Relaxed point defects in Ca10AlTi8TaSi10O50 (P-1)

Each is one defect in a periodic cell, named by the atoms that it adds and removes. Nearby atoms may have rearranged, and its site needn't be the most stable one. Unless it was free, the lattice is the bulk crystal's, which may come from another functional.

Zr in place of one Al atom (Al2Ca30O150Si30Ta3Ti24Zr, charge +1), loosely relaxed in r2SCAN:
240
Lattice="9.4287 6.4168 -0.0191 10.289 -6.4675 -0.0008 3.3427 0.021 -21.728" pbc="T T T"
Ta 15.105 -3.142 -21.698
Al 9.894 -0.038 -21.729
O 13.254 -2.605 -21.17
O 11.665 -0.58 -21.152
O 18.271 -0.544 -21.153
O 9.514 3.847 -21.212
O 16.073 3.76 -21.18
O 9.192 -1.571 -21.105
O 15.826 -1.53 -21.128
O 5.279 -0.514 -21.115
O 12.072 4.719 -20.998
Ca 7.318 1.429 -20.26
Ca 13.932 1.508 -20.27
Ca 10.989 -4.908 -20.212
Si 12.44 -1.588 -20.153
Si 19.014 -1.599 -20.175
Si 5.933 -1.617 -20.102
O 16.149 0.763 -19.955
O 15.354 -3.985 -19.875
O 9.543 0.74 -19.946
O 11.648 2.381 -19.908
O 18.231 2.446 -19.884
O 13.243 -5.625 -19.813
O 18.003 -2.501 -19.261
O 11.446 -2.509 -19.236
O 7.006 -0.815 -19.174
O 13.525 -0.769 -19.233
O 20.098 -0.797 -19.238
O 14.283 3.959 -19.235
Si 10.573 1.544 -18.983
Si 17.164 1.568 -18.976
Si 14.321 -4.822 -18.887
Ca 9.305 -1.464 -18.837
Ca 15.874 -1.429 -18.845
Ca 12.022 4.778 -18.78
O 11.019 -4.849 -17.978
O 11.311 0.489 -17.978
O 17.913 0.504 -17.987
O 7.314 1.591 -18.014
O 13.843 1.597 -18.014
O 9.853 2.615 -17.98
O 16.401 2.585 -17.959
O 13.58 -3.796 -17.878
O 4.804 0.571 -17.946
Ti 11.738 -3.252 -17.368
Ti 19.746 -0.059 -17.369
Ti 13.161 -0.036 -17.379
Ti 8.019 3.193 -17.426
Ti 14.6 3.168 -17.386
Ti 6.619 -0.025 -17.332
O 16.518 -2.639 -16.858
O 9.932 -2.641 -16.826
O 19.053 -1.663 -16.794
O 5.892 -1.621 -16.759
O 12.453 -1.625 -16.768
O 8.43 -0.551 -16.773
O 14.979 -0.577 -16.807
O 12.794 3.774 -16.798
O 11.277 5.857 -16.799
Ca 14.302 -4.879 -15.874
Ca 10.579 1.577 -15.919
Ca 17.169 1.567 -15.916
Si 9.178 -1.627 -15.789
Si 15.742 -1.641 -15.82
Si 12.03 4.809 -15.787
O 12.821 0.743 -15.558
O 19.404 0.71 -15.553
O 14.933 2.427 -15.556
O 8.353 2.456 -15.564
O 12.067 -3.993 -15.531
O 6.261 0.752 -15.533
O 8.122 -2.483 -14.883
O 14.704 -2.509 -14.901
O 3.658 -0.756 -14.859
O 10.237 -0.788 -14.869
O 16.794 -0.791 -14.897
O 10.969 3.958 -14.884
Si 11.025 -4.854 -14.605
Si 7.32 1.607 -14.618
Si 13.877 1.582 -14.628
Ca 19.009 -1.684 -14.526
Ca 5.877 -1.634 -14.493
Ca 12.472 -1.625 -14.508
O 10.603 1.591 -13.664
O 17.16 1.579 -13.666
O 11.794 -5.887 -13.603
O 14.32 -4.857 -13.635
O 10.264 -3.817 -13.602
O 14.632 0.535 -13.629
O 8.081 0.567 -13.617
O 13.131 2.629 -13.622
O 6.566 2.65 -13.613
Ti 16.455 -0.033 -13.054
Ti 8.456 -3.235 -13.03
Ti 15.035 -3.249 -13.039
Ti 3.316 0.001 -13.013
Ti 9.892 -0.017 -13.036
Ti 11.309 3.197 -13.044
O 6.643 -2.655 -12.462
O 13.218 -2.669 -12.476
O 5.133 -0.572 -12.461
O 11.704 -0.588 -12.471
O 18.267 -0.616 -12.493
O 9.496 3.773 -12.479
O 9.168 -1.62 -12.426
O 15.738 -1.635 -12.433
O 12.028 4.81 -12.436
Ca 11.036 -4.841 -11.565
Ca 7.314 1.599 -11.571
Ca 13.886 1.586 -11.581
Si 5.89 -1.612 -11.454
Si 12.462 -1.63 -11.467
Si 19.026 -1.649 -11.48
O 8.796 -3.986 -11.196
O 15.371 -4.001 -11.198
O 9.549 0.745 -11.203
O 16.12 0.73 -11.216
O 2.982 0.759 -11.183
O 11.65 2.448 -11.205
O 20.078 -0.79 -10.565
O 7.689 3.97 -10.55
O 14.264 3.955 -10.553
O 11.41 -2.479 -10.543
O 6.941 -0.761 -10.533
O 13.511 -0.776 -10.545
Si 4.034 1.618 -10.268
Si 10.598 1.599 -10.282
Si 17.171 1.582 -10.295
Ca 9.174 -1.617 -10.167
Ca 15.746 -1.63 -10.176
Ca 12.024 4.809 -10.182
O 11.032 -4.841 -9.312
O 13.564 -3.803 -9.269
O 17.927 0.541 -9.288
O 4.794 0.585 -9.255
O 11.357 0.556 -9.278
O 7.322 1.604 -9.315
O 13.892 1.59 -9.322
O 9.843 2.638 -9.273
O 16.417 2.624 -9.287
Ti 11.751 -3.228 -8.704
Ti 6.605 0.002 -8.694
Ti 13.169 -0.014 -8.712
Ti 19.745 -0.032 -8.734
Ti 8.025 3.218 -8.71
Ti 14.604 3.204 -8.718
O 9.929 -2.66 -8.125
O 16.494 -2.681 -8.135
O 5.901 -1.61 -8.082
O 12.456 -1.623 -8.084
O 8.429 -0.565 -8.12
O 14.979 -0.598 -8.131
O 12.797 3.786 -8.147
O 8.74 4.826 -8.113
O 11.267 5.856 -8.145
Ca 17.183 1.602 -7.255
Ca 10.588 1.593 -7.241
Ca 4.052 1.653 -7.222
Si 9.183 -1.612 -7.12
Si 15.74 -1.638 -7.13
Si 12.035 4.823 -7.144
O 12.092 -3.99 -6.865
O 19.403 0.725 -6.889
O 6.267 0.759 -6.851
O 12.823 0.757 -6.88
O 14.939 2.452 -6.866
O 8.356 2.477 -6.847
O 8.127 -2.457 -6.192
O 14.707 -2.487 -6.184
O 10.24 -0.773 -6.19
O 16.799 -0.783 -6.216
O 3.655 -0.74 -6.195
O 10.993 3.962 -6.218
Si 11.031 -4.84 -5.962
Si 13.882 1.596 -5.959
Si 7.318 1.61 -5.929
Ca 8.757 4.847 -5.874
Ca 5.89 -1.599 -5.833
Ca 12.481 -1.609 -5.829
O 10.267 -3.803 -4.953
O 14.63 0.52 -4.976
O 4.007 1.632 -4.954
O 10.61 1.594 -4.98
O 17.168 1.59 -4.989
O 11.784 -5.885 -4.948
O 8.082 0.547 -4.941
O 6.543 2.609 -4.89
O 13.129 2.611 -4.923
Ti 8.46 -3.198 -4.363
Ti 3.313 0.028 -4.379
Ti 9.9 0.005 -4.369
Ti 16.442 -0.006 -4.415
Ti 11.323 3.22 -4.382
Ti 15.042 -3.224 -4.323
O 9.48 3.764 -3.87
O 6.66 -2.616 -3.789
O 13.205 -2.648 -3.767
O 18.254 -0.605 -3.803
O 5.147 -0.535 -3.762
O 11.75 -0.519 -3.77
O 12.041 4.818 -3.771
O 9.219 -1.627 -3.734
O 15.745 -1.621 -3.734
Ca 11.045 -4.795 -2.968
Ca 7.189 1.402 -2.904
Ca 13.756 1.433 -2.913
Si 8.74 4.791 -2.862
Si 5.897 -1.597 -2.773
Si 12.488 -1.575 -2.765
O 16.056 0.786 -2.574
O 8.779 -3.988 -2.513
O 9.536 0.739 -2.515
O 2.964 0.767 -2.509
O 5.059 2.471 -2.486
O 11.615 2.478 -2.512
O 4.831 -2.475 -1.865
O 7.707 3.954 -1.872
O 9.818 5.593 -1.936
O 11.413 -2.412 -1.839
O 6.912 -0.793 -1.794
O 13.518 -0.771 -1.801
Si 4.048 1.568 -1.572
Si 10.621 1.557 -1.595
Si 17.129 1.587 -1.647
Ca 9.129 -1.538 -1.479
Ca 15.745 -1.458 -1.488
Ca 12.071 4.878 -1.537
O 10.99 -4.749 -0.749
O 6.989 -3.791 -0.568
O 4.791 0.514 -0.594
O 11.396 0.549 -0.595
O 17.781 0.482 -0.634
O 7.237 1.5 -0.62
O 13.87 1.54 -0.644
O 9.808 2.575 -0.578
O 13.548 -3.876 -0.536
Ta 5.145 -3.234 -0.001
Zr 0 0 -0.002
Al 13.167 0.007 -0.019
Ta 7.956 3.112 -0.049

Zr in place of one Al atom (Al2Ca30O150Si30Ta3Ti24Zr, charge +1), loosely relaxed in HSE06:
240
Lattice="9.4287 6.4168 -0.0191 10.289 -6.4675 -0.0008 3.3427 0.021 -21.728" pbc="T T T"
Ta 15.1 -3.147 -21.702
Al 9.892 -0.036 -21.727
O 13.263 -2.59 -21.179
O 11.659 -0.596 -21.165
O 18.27 -0.563 -21.168
O 16.082 3.771 -21.185
O 9.524 3.853 -21.213
O 9.189 -1.574 -21.116
O 15.823 -1.535 -21.14
O 5.257 -0.535 -21.131
O 12.072 4.733 -21.008
Ca 13.943 1.507 -20.256
Ca 10.996 -4.907 -20.196
Si 12.44 -1.587 -20.159
Si 19.015 -1.6 -20.18
Ca 7.335 1.445 -20.246
Si 5.929 -1.616 -20.11
O 15.342 -3.977 -19.881
O 9.552 0.734 -19.927
O 16.16 0.755 -19.938
O 11.636 2.392 -19.906
O 18.224 2.452 -19.886
O 13.259 -5.633 -19.829
O 18.013 -2.506 -19.261
O 11.455 -2.513 -19.24
O 6.988 -0.797 -19.185
O 13.513 -0.758 -19.239
O 20.09 -0.788 -19.244
O 14.294 3.949 -19.24
Si 10.576 1.549 -18.97
Si 17.17 1.572 -18.967
Si 14.319 -4.822 -18.891
Ca 15.872 -1.439 -18.854
Ca 9.295 -1.472 -18.848
Ca 12.007 4.753 -18.789
O 11.03 -4.846 -17.966
O 11.33 0.512 -17.964
O 17.935 0.529 -17.975
O 7.327 1.596 -17.998
O 13.854 1.6 -18
O 9.853 2.614 -17.969
O 16.397 2.579 -17.951
O 13.571 -3.808 -17.88
O 4.825 0.599 -17.943
Ti 11.737 -3.256 -17.37
Ti 19.749 -0.066 -17.364
Ti 13.161 -0.043 -17.377
Ti 8.018 3.188 -17.424
Ti 14.6 3.162 -17.388
Ti 6.614 -0.03 -17.331
O 16.535 -2.621 -16.862
O 9.948 -2.623 -16.832
O 19.055 -1.655 -16.807
O 5.892 -1.613 -16.776
O 12.456 -1.621 -16.784
O 8.42 -0.569 -16.789
O 14.972 -0.596 -16.823
O 12.808 3.79 -16.808
O 11.271 5.839 -16.817
Ca 14.308 -4.871 -15.867
Ca 10.585 1.583 -15.903
Ca 17.177 1.575 -15.902
Si 9.181 -1.622 -15.797
Si 15.745 -1.638 -15.825
Si 12.033 4.812 -15.796
O 12.839 0.735 -15.556
O 19.423 0.704 -15.551
O 14.925 2.438 -15.556
O 8.344 2.467 -15.56
O 12.058 -3.98 -15.531
O 6.277 0.746 -15.532
O 8.136 -2.486 -14.887
O 14.716 -2.512 -14.906
O 10.225 -0.769 -14.875
O 16.782 -0.774 -14.901
O 3.646 -0.741 -14.866
O 10.983 3.954 -14.889
Si 11.029 -4.849 -14.599
Si 7.322 1.61 -14.611
Si 13.881 1.586 -14.622
Ca 19.009 -1.679 -14.536
Ca 5.878 -1.629 -14.506
Ca 12.472 -1.618 -14.519
O 17.162 1.582 -13.653
O 11.81 -5.864 -13.594
O 14.323 -4.854 -13.626
O 10.251 -3.832 -13.595
O 8.093 0.586 -13.608
O 14.644 0.555 -13.619
O 10.605 1.595 -13.649
O 6.555 2.637 -13.605
O 13.12 2.618 -13.617
Ti 16.456 -0.03 -13.052
Ti 8.456 -3.232 -13.03
Ti 15.034 -3.247 -13.04
Ti 3.317 0.003 -13.015
Ti 9.891 -0.015 -13.035
Ti 11.309 3.2 -13.047
O 6.655 -2.636 -12.476
O 13.229 -2.649 -12.49
O 15.738 -1.632 -12.451
O 5.123 -0.587 -12.471
O 11.692 -0.602 -12.479
O 18.253 -0.633 -12.499
O 9.511 3.797 -12.493
O 12.032 4.813 -12.453
O 9.171 -1.619 -12.443
Ca 11.035 -4.839 -11.552
Ca 7.311 1.598 -11.557
Ca 13.883 1.585 -11.568
Si 5.89 -1.613 -11.462
Si 12.462 -1.629 -11.474
Si 19.026 -1.649 -11.486
O 8.782 -3.974 -11.192
O 15.355 -3.985 -11.195
O 9.56 0.738 -11.2
O 16.131 0.725 -11.213
O 2.995 0.751 -11.183
O 11.635 2.46 -11.202
O 20.065 -0.782 -10.566
O 14.279 3.943 -10.556
O 7.705 3.954 -10.554
O 11.425 -2.491 -10.546
O 6.929 -0.755 -10.536
O 13.5 -0.769 -10.548
Si 4.034 1.618 -10.263
Si 10.598 1.599 -10.275
Si 17.171 1.582 -10.287
Ca 9.177 -1.616 -10.18
Ca 15.749 -1.629 -10.191
Ca 12.025 4.807 -10.196
O 11.028 -4.843 -9.296
O 13.549 -3.827 -9.256
O 11.368 0.571 -9.269
O 17.937 0.556 -9.278
O 7.322 1.601 -9.297
O 13.89 1.588 -9.306
O 9.832 2.618 -9.259
O 16.406 2.605 -9.273
O 4.808 0.603 -9.249
Ti 11.751 -3.231 -8.701
Ti 6.605 -0.001 -8.696
Ti 13.169 -0.016 -8.713
Ti 19.743 -0.034 -8.734
Ti 8.026 3.216 -8.708
Ti 14.604 3.201 -8.718
O 12.81 3.801 -8.154
O 11.251 5.833 -8.155
O 16.505 -2.668 -8.144
O 9.94 -2.649 -8.132
O 5.898 -1.613 -8.095
O 12.455 -1.626 -8.099
O 8.416 -0.585 -8.129
O 14.967 -0.617 -8.141
O 8.737 4.823 -8.123
Ca 4.051 1.649 -7.212
Ca 10.588 1.586 -7.229
Ca 17.182 1.598 -7.242
Si 9.18 -1.617 -7.126
Si 15.738 -1.641 -7.137
Si 12.031 4.818 -7.149
O 12.078 -3.986 -6.86
O 12.835 0.738 -6.873
O 19.414 0.71 -6.882
O 14.924 2.456 -6.861
O 6.279 0.743 -6.847
O 8.344 2.481 -6.843
O 8.135 -2.469 -6.192
O 14.716 -2.498 -6.188
O 10.221 -0.766 -6.192
O 16.783 -0.776 -6.216
O 3.637 -0.734 -6.197
O 11.002 3.949 -6.218
Si 11.027 -4.843 -5.952
Si 13.88 1.591 -5.951
Si 7.316 1.607 -5.923
Ca 8.752 4.84 -5.881
Ca 5.883 -1.607 -5.846
Ca 12.475 -1.614 -5.845
O 14.641 0.538 -4.959
O 10.605 1.59 -4.964
O 17.169 1.583 -4.972
O 11.79 -5.868 -4.931
O 10.253 -3.819 -4.942
O 8.09 0.566 -4.925
O 4.006 1.625 -4.942
O 6.525 2.591 -4.886
O 13.113 2.593 -4.916
Ti 8.46 -3.193 -4.361
Ti 3.311 0.035 -4.383
Ti 9.9 0.012 -4.371
Ti 16.446 -0.001 -4.417
Ti 11.323 3.225 -4.379
Ti 15.043 -3.219 -4.324
O 9.49 3.776 -3.868
O 6.664 -2.609 -3.797
O 13.206 -2.646 -3.778
O 5.125 -0.56 -3.773
O 18.235 -0.632 -3.805
O 11.731 -0.542 -3.783
O 12.03 4.816 -3.782
O 9.208 -1.63 -3.748
O 15.731 -1.626 -3.75
Ca 11.06 -4.773 -2.96
Ca 7.19 1.411 -2.893
Ca 13.766 1.441 -2.901
Si 8.742 4.791 -2.858
Si 5.891 -1.602 -2.781
Si 12.485 -1.579 -2.778
O 16.073 0.767 -2.563
O 8.768 -3.98 -2.508
O 9.549 0.727 -2.509
O 2.972 0.758 -2.504
O 5.048 2.475 -2.486
O 11.606 2.483 -2.508
O 4.837 -2.482 -1.862
O 7.719 3.946 -1.866
O 9.802 5.6 -1.919
O 11.425 -2.422 -1.841
O 6.901 -0.784 -1.81
O 13.509 -0.765 -1.82
Si 4.046 1.57 -1.568
Si 10.622 1.557 -1.589
Si 17.133 1.586 -1.638
Ca 12.065 4.876 -1.553
Ca 9.118 -1.538 -1.492
Ca 15.727 -1.475 -1.502
O 10.989 -4.762 -0.74
O 6.979 -3.801 -0.563
O 4.792 0.533 -0.579
O 17.804 0.505 -0.618
O 11.403 0.566 -0.583
O 7.238 1.505 -0.607
O 13.873 1.543 -0.632
O 9.798 2.56 -0.569
O 13.537 -3.883 -0.535
Ta 5.145 -3.234 -0.001
Zr 0.001 0 -0.002
Al 13.169 0.006 -0.02
Ta 7.961 3.116 -0.045

Zr in place of one Al atom (Al2Ca30O150Si30Ta3Ti24Zr, atomic moments summing to 0.9 μB), loosely relaxed in HSE06:
240
Lattice="9.4287 6.4168 -0.0191 10.289 -6.4675 -0.0008 3.3427 0.021 -21.728" pbc="T T T"
Ta 15.099 -3.146 -21.686
Al 9.903 -0.036 -21.722
O 13.26 -2.595 -21.186
O 15.829 -1.531 -21.153
O 11.664 -0.603 -21.18
O 18.283 -0.569 -21.181
O 5.289 -0.527 -21.174
O 9.523 3.845 -21.223
O 16.107 3.776 -21.211
O 9.198 -1.578 -21.132
O 12.058 4.739 -21.016
Ca 13.982 1.551 -20.258
Ca 11.025 -4.907 -20.193
Si 12.439 -1.589 -20.158
Si 19.027 -1.6 -20.18
Ca 7.336 1.434 -20.237
Si 5.927 -1.62 -20.132
O 16.184 0.768 -19.968
O 15.346 -3.966 -19.88
O 9.559 0.721 -19.934
O 11.638 2.377 -19.918
O 18.267 2.421 -19.929
O 13.277 -5.614 -19.845
O 18.018 -2.5 -19.269
O 20.112 -0.797 -19.254
O 14.261 3.96 -19.319
O 11.447 -2.512 -19.247
O 6.978 -0.797 -19.198
O 13.521 -0.775 -19.249
Si 10.578 1.535 -18.97
Si 17.202 1.57 -18.981
Si 14.322 -4.812 -18.887
Ca 9.26 -1.514 -18.842
Ca 15.905 -1.397 -18.847
Ca 12.022 4.703 -18.765
O 11.01 -4.843 -17.969
O 11.328 0.512 -17.955
O 17.933 0.472 -18.015
O 13.87 1.534 -18.03
O 7.338 1.608 -18.004
O 9.861 2.619 -17.988
O 16.501 2.601 -17.975
O 13.564 -3.811 -17.878
O 4.827 0.611 -17.947
Ti 11.742 -3.229 -17.356
Ti 19.755 -0.056 -17.371
Ti 13.181 -0.007 -17.396
Ti 8.025 3.185 -17.427
Ti 14.605 3.176 -17.388
Ti 6.605 -0.041 -17.319
O 16.547 -2.62 -16.855
O 9.941 -2.628 -16.82
O 19.075 -1.662 -16.8
O 12.449 -1.638 -16.78
O 8.414 -0.575 -16.793
O 14.972 -0.61 -16.815
O 12.693 3.736 -16.761
O 11.274 5.875 -16.793
O 5.862 -1.557 -16.743
Ca 14.286 -4.901 -15.87
Ca 17.15 1.597 -15.929
Ca 10.657 1.675 -15.915
Si 9.176 -1.617 -15.797
Si 15.745 -1.646 -15.824
Si 11.997 4.809 -15.781
O 8.361 2.468 -15.553
O 12.054 -3.983 -15.52
O 12.853 0.728 -15.54
O 19.405 0.708 -15.546
O 6.273 0.771 -15.529
O 14.962 2.425 -15.472
O 8.135 -2.478 -14.873
O 14.72 -2.523 -14.898
O 10.219 -0.767 -14.867
O 16.766 -0.777 -14.885
O 3.625 -0.752 -14.846
O 10.938 3.996 -14.833
Si 11.018 -4.851 -14.601
Si 7.327 1.617 -14.615
Si 13.888 1.588 -14.599
Ca 5.839 -1.691 -14.503
Ca 18.985 -1.677 -14.536
Ca 12.483 -1.595 -14.532
O 11.8 -5.86 -13.585
O 14.326 -4.861 -13.613
O 10.245 -3.835 -13.584
O 14.619 0.539 -13.573
O 8.089 0.593 -13.599
O 10.599 1.6 -13.644
O 17.158 1.578 -13.643
O 6.565 2.644 -13.598
O 13.098 2.608 -13.589
Ti 9.883 -0.013 -13.056
Ti 16.438 -0.024 -13.055
Ti 8.456 -3.23 -13.04
Ti 15.04 -3.245 -13.05
Ti 3.307 -0.001 -13.021
Ti 11.296 3.207 -13.034
O 6.653 -2.647 -12.455
O 13.232 -2.646 -12.486
O 5.111 -0.599 -12.462
O 11.686 -0.597 -12.472
O 18.246 -0.626 -12.482
O 9.49 3.781 -12.464
O 9.165 -1.617 -12.436
O 15.743 -1.641 -12.436
O 12.018 4.816 -12.428
Ca 11.026 -4.844 -11.557
Ca 7.318 1.607 -11.563
Ca 13.865 1.578 -11.56
Si 5.885 -1.617 -11.458
Si 12.459 -1.629 -11.479
Si 19.013 -1.648 -11.477
O 8.782 -3.973 -11.181
O 15.359 -3.991 -11.186
O 9.552 0.735 -11.189
O 16.121 0.724 -11.197
O 2.986 0.752 -11.171
O 11.627 2.464 -11.178
O 20.056 -0.786 -10.552
O 11.426 -2.493 -10.544
O 6.92 -0.755 -10.528
O 13.49 -0.769 -10.539
O 14.276 3.942 -10.543
O 7.693 3.962 -10.533
Si 4.032 1.617 -10.262
Si 10.587 1.595 -10.267
Si 17.167 1.584 -10.285
Ca 9.176 -1.612 -10.19
Ca 15.737 -1.636 -10.192
Ca 12.023 4.812 -10.192
O 11.027 -4.845 -9.29
O 13.551 -3.825 -9.252
O 11.36 0.57 -9.257
O 17.935 0.562 -9.268
O 7.313 1.602 -9.292
O 13.884 1.586 -9.293
O 16.402 2.605 -9.265
O 4.801 0.602 -9.239
O 9.819 2.61 -9.244
Ti 11.752 -3.233 -8.71
Ti 6.599 -0.003 -8.7
Ti 13.161 -0.02 -8.711
Ti 19.736 -0.037 -8.734
Ti 8.019 3.215 -8.705
Ti 14.603 3.201 -8.721
O 11.244 5.831 -8.152
O 16.495 -2.676 -8.134
O 9.94 -2.648 -8.133
O 5.895 -1.613 -8.09
O 12.451 -1.628 -8.091
O 8.414 -0.583 -8.131
O 14.963 -0.617 -8.137
O 12.808 3.8 -8.148
O 8.728 4.824 -8.115
Ca 10.582 1.582 -7.226
Ca 17.179 1.598 -7.243
Ca 4.055 1.654 -7.212
Si 9.178 -1.616 -7.132
Si 15.731 -1.642 -7.134
Si 12.027 4.818 -7.149
O 12.081 -3.992 -6.865
O 12.832 0.736 -6.868
O 19.412 0.708 -6.877
O 14.925 2.455 -6.86
O 6.277 0.741 -6.841
O 8.341 2.48 -6.836
O 8.133 -2.468 -6.2
O 14.707 -2.495 -6.185
O 10.218 -0.764 -6.196
O 16.78 -0.779 -6.219
O 3.633 -0.731 -6.2
O 10.998 3.949 -6.22
Si 11.028 -4.842 -5.955
Si 13.879 1.591 -5.953
Si 7.313 1.606 -5.918
Ca 8.749 4.837 -5.88
Ca 5.878 -1.608 -5.849
Ca 12.464 -1.626 -5.843
O 10.259 -3.803 -4.958
O 14.645 0.542 -4.962
O 10.608 1.588 -4.969
O 17.177 1.58 -4.98
O 11.792 -5.859 -4.927
O 8.091 0.569 -4.921
O 4.006 1.627 -4.948
O 6.521 2.594 -4.886
O 13.113 2.598 -4.923
Ti 8.461 -3.196 -4.368
Ti 3.311 0.033 -4.381
Ti 9.901 0.009 -4.365
Ti 16.449 -0.005 -4.415
Ti 11.32 3.221 -4.38
Ti 15.038 -3.224 -4.318
O 9.489 3.771 -3.88
O 13.192 -2.659 -3.778
O 6.671 -2.605 -3.813
O 9.213 -1.63 -3.754
O 15.717 -1.622 -3.755
O 5.128 -0.563 -3.787
O 18.227 -0.65 -3.815
O 11.738 -0.544 -3.793
O 12.031 4.817 -3.793
Ca 11.105 -4.705 -2.961
Ca 7.198 1.42 -2.884
Ca 13.771 1.445 -2.905
Si 8.741 4.781 -2.862
Si 5.897 -1.601 -2.791
Si 12.486 -1.577 -2.777
O 16.083 0.772 -2.581
O 8.782 -3.983 -2.533
O 9.556 0.726 -2.516
O 2.984 0.759 -2.511
O 5.048 2.475 -2.492
O 11.608 2.483 -2.522
O 4.845 -2.488 -1.884
O 7.716 3.932 -1.881
O 9.809 5.585 -1.938
O 11.421 -2.413 -1.845
O 6.906 -0.78 -1.827
O 13.52 -0.766 -1.832
Si 17.149 1.586 -1.654
Si 4.051 1.57 -1.564
Si 10.627 1.559 -1.593
Ca 12.077 4.873 -1.555
Ca 9.115 -1.548 -1.487
Ca 15.743 -1.467 -1.496
O 10.992 -4.751 -0.754
O 13.892 1.539 -0.66
O 7.002 -3.79 -0.592
O 4.804 0.533 -0.587
O 17.812 0.498 -0.643
O 11.418 0.571 -0.598
O 7.245 1.503 -0.615
O 9.802 2.565 -0.584
O 13.537 -3.885 -0.541
Ta 5.163 -3.242 -0.006
Zr 0.019 -0.004 -0.007
Al 13.183 0.013 -0.022
Ta 7.965 3.118 -0.034
